CuInSnTe4 (I-4)

This crystal was modelled from AgInSnTe4 (I-4; itself a constructed crystal) by replacing Ag by Cu.

VASP relaxed the cell in HSE06, with PBE PAW potentials (Cu, In_d, Sn_d, Te_GW), a 500 eV cutoff, Gaussian smearing of 0.02 eV, 25% exact exchange screened at 0.2 1/Å, and energies, forces and stresses corrected to twice the k-points along each axis by r2SCAN's change. That geometry also served for G0W0@r2SCAN (VASP). A copy was also relaxed with r2SCAN (VASP).

Computing times, on virtual CPUs of a shared Intel Xeon server
Method | k-points | One run
HSE06 (VASP) | 3×3×3 | 5.4 min on 8 CPUs
r2SCAN (VASP) | 6×6×6 | 4.8 min on 8 CPUs
G0W0@r2SCAN (VASP) | 3×3×3 | 18 min on 16 CPUs
evGW0@r2SCAN (VASP) | 2×2×2 | 6.7 min on 16 CPUs
One run is the wall time to compute the 7-atom cell from scratch, at fixed geometry with those k-points, plus any analysis of its bands, orbitals and charges, which differs between methods. Semilocal runs correct the energies, forces and stresses of HSE06 (VASP) for a coarse k-mesh, and a single run's time leaves them out.

The G0W0@r2SCAN gap is rough, as its basis and k-mesh aren't fully converged. Spin-orbit coupling is left out of the properties listed below, though the crystal holds Te. The HSE06 k-mesh is coarse, which can put its gap about 0.05 eV off.

Tetragonal, I-4 (No. 82), with a = 6.134 Å, c = 12.356 Å
Cu 2a (0, 0, 0)
In 2d (1/2, 0, 1/4)
Sn 2b (0, 0, 1/2)
Te 8g (0.236, 0.285, 0.3704)

Property | Method and value
Band gap (eV) | HSE06 gives 1.16, G0W0@r2SCAN gives 1.05, r2SCAN gives 0.59
Formation energy (eV/atom) | HSE06 gives −0.318, r2SCAN gives −0.289
Volume per atom (Å³) | HSE06 gives 33.21, r2SCAN gives 33.23
Harmonic-mean hole mass (m_e) | HSE06 gives 0.23, r2SCAN gives 0.19

In HSE06 the valence edge is mainly Te p; the conduction edge is mainly Te p and Sn s. The self-consistent evGW0@r2SCAN in the program VASP gives a band gap of 1.05 eV. PBEsol in the program GPAW disagrees on the band gap, giving 0.20 eV. The hybrid ωB97X in the program VASP has no result, as it failed a test of convergence.

At 0 K, the machine-learned potential MACE-MPA-0 finds no imaginary vibration in a supercell of 56 atoms.